Relaxed structures from a DFT study of the aqueous equilibrium [Cu(H2O)6]²⁺ + C5H7NO4²⁻ ⇌ [Cu(C5H7NO4)(H2O)3] + 3 H2O; ligand, in any protonation state: L-glutamate

They can include metastable forms and fragments. Learned potentials proposed many of the starting structures.

A dissolved species (5 C, 1 Cu, 13 H, 1 N and 7 O atoms, doublet), relaxed in B3LYP-D4 in a continuum of water:
27
pbc="F F F"
Cu -0.135 -0.608 -1.149
N -1.183 0.942 -0.429
C -0.24 1.9 0.197
C -0.079 1.672 1.715
C 0.733 0.454 2.172
C 0.154 -0.931 1.88
O 0.969 -1.873 1.651
O -1.105 -1.077 1.876
C 1.108 1.798 -0.532
O 1.304 0.725 -1.223
O 1.947 2.699 -0.416
H -1.903 0.642 0.233
H -1.661 1.38 -1.22
H -0.617 2.923 0.058
H 0.412 2.571 2.115
H -1.088 1.649 2.156
H 0.834 0.51 3.27
H 1.759 0.491 1.775
O -1.601 -1.912 -0.589
O 1.218 -2.162 -1.017
O -0.57 -0.765 -3.321
H 0.208 -0.623 -3.885
H 2.098 -1.896 -1.328
H -1.367 -2.836 -0.775
H -1.573 -1.817 0.406
H 1.293 -2.228 -0.028
H -0.918 -1.629 -3.592

A dissolved species (5 C, 1 Cu, 11 H, 1 N and 6 O atoms, doublet), relaxed in B3LYP-D4 in a continuum of water:
24
pbc="F F F"
Cu -0.725 -0.556 1.216
N 0.288 -1.344 -0.318
C 1.53 -0.556 -0.514
C 1.367 0.508 -1.616
C 0.474 1.726 -1.312
C -0.919 1.356 -0.81
O -1.171 1.562 0.419
O -1.73 0.783 -1.593
C 1.949 0.028 0.847
O 1.078 -0.041 1.799
O 3.07 0.53 0.981
H -0.254 -1.415 -1.183
H 0.517 -2.301 -0.036
H 2.339 -1.23 -0.833
H 2.373 0.878 -1.865
H 0.999 -0.017 -2.513
H 0.375 2.307 -2.242
H 0.958 2.368 -0.562
O -2.553 -0.948 0.399
O -1.523 -0.239 3.047
H -2.665 -1.861 0.084
H -2.525 -0.379 -0.418
H -0.918 -0.418 3.786
H -2.333 -0.741 3.236

A dissolved species (5 C, 1 Cu, 9 H, 1 N and 5 O atoms, doublet), relaxed in B3LYP-D4 in a continuum of water:
21
pbc="F F F"
Cu 0.529 -0.364 -1.365
N 1.41 0.809 -0.04
C 0.996 0.198 1.242
C -0.445 0.61 1.595
C -1.561 0.269 0.579
C -1.662 1.18 -0.652
O -0.912 0.923 -1.681
O -2.461 2.129 -0.651
C 1.156 -1.329 1.093
O 1.166 -1.779 -0.121
O 1.244 -2.043 2.096
H 2.426 0.757 -0.163
H 1.144 1.796 -0.097
H 1.654 0.528 2.059
H -0.694 0.119 2.547
H -0.445 1.694 1.792
H -2.518 0.357 1.11
H -1.481 -0.781 0.25
O 0.016 -1.599 -2.845
H 0.66 -2.294 -3.06
H -0.224 -1.179 -3.688

A dissolved species (5 C, 1 Cu, 13 H, 1 N and 7 O atoms, doublet), relaxed in B3LYP-D4 in a continuum of water:
27
pbc="F F F"
Cu -0.026 -0.64 -1.115
N -1.121 0.936 -0.541
C -0.226 1.942 0.081
C -0.152 1.807 1.616
C 0.671 0.65 2.195
C 0.174 -0.77 1.926
O 1.042 -1.677 1.762
O -1.077 -0.977 1.881
C 1.163 1.814 -0.563
O 1.412 0.699 -1.165
O 1.982 2.734 -0.46
H -1.876 0.666 0.094
H -1.557 1.322 -1.382
H -0.606 2.95 -0.142
H 0.281 2.745 1.992
H -1.186 1.771 1.996
H 0.682 0.763 3.293
H 1.722 0.715 1.874
O -1.525 -1.913 -0.553
O 1.375 -2.135 -0.871
O -0.352 -0.899 -3.298
H -0.913 -1.659 -3.523
H 1.396 -2.167 0.122
H -1.305 -2.847 -0.703
H -1.508 -1.782 0.438
H 1.061 -3.009 -1.155
H 0.466 -1.037 -3.801

A dissolved species with 12 outer waters (5 C, 1 Cu, 37 H, 1 N and 19 O atoms, doublet), relaxed in B3LYP-D4 in a continuum of water:
63
pbc="F F F"
Cu -0.281 0.078 -0.755
N -1.258 1.602 0.138
C -0.278 2.641 0.544
C 0.287 2.431 1.973
C 1.52 1.53 2.13
C 1.38 0.073 1.714
O 2.404 -0.543 1.301
O 0.232 -0.464 1.788
C 0.864 2.605 -0.469
O 1.096 1.465 -0.991
O 1.561 3.611 -0.714
H -1.833 1.306 0.928
H -1.877 1.994 -0.582
H -0.761 3.627 0.51
H 0.563 3.425 2.353
H -0.537 2.076 2.609
H 1.788 1.51 3.202
H 2.392 1.957 1.614
O -1.716 -1.297 -0.66
O 1.249 -1.265 -1.208
O -0.637 0.406 -3.093
H 0.274 0.274 -3.434
H 1.702 -0.854 -1.991
H -1.435 -2.224 -0.378
H -2.47 -1.047 -0.048
H 1.856 -1.138 -0.443
H -1.181 -0.356 -3.395
O 1.132 5.977 0.643
H 1.021 6.653 -0.042
H 1.262 5.136 0.145
O 2.127 0.06 -3.411
H 2.642 -0.336 -4.129
H 2.533 0.947 -3.236
O -2.309 -1.768 -3.332
H -2.267 -1.666 -2.354
H -3.221 -1.547 -3.573
O 2.616 -3.338 1.477
H 2.319 -3.67 0.605
H 2.549 -2.357 1.398
O 0.012 -3.043 2.478
H 0.925 -3.375 2.331
H 0.087 -2.09 2.199
O -3.641 -0.589 1.018
H -3.138 -0.462 1.869
H -4.28 -1.295 1.196
O -2.088 -0.176 3.187
H -2.04 -1 3.724
H -1.221 -0.15 2.715
O -1.698 -2.602 4.566
H -2.435 -3.226 4.492
H -1.043 -2.898 3.888
O -1.922 2.781 -2.527
H -2.731 2.845 -3.055
H -1.477 1.962 -2.843
O -1.111 -3.752 0.088
H -0.774 -3.586 1.004
H -0.303 -4.009 -0.407
O 3.197 2.559 -2.848
H 3.173 3.194 -3.58
H 2.663 2.971 -2.133
O 1.407 -4.017 -1.056
H 1.748 -4.493 -1.828
H 1.378 -3.067 -1.31
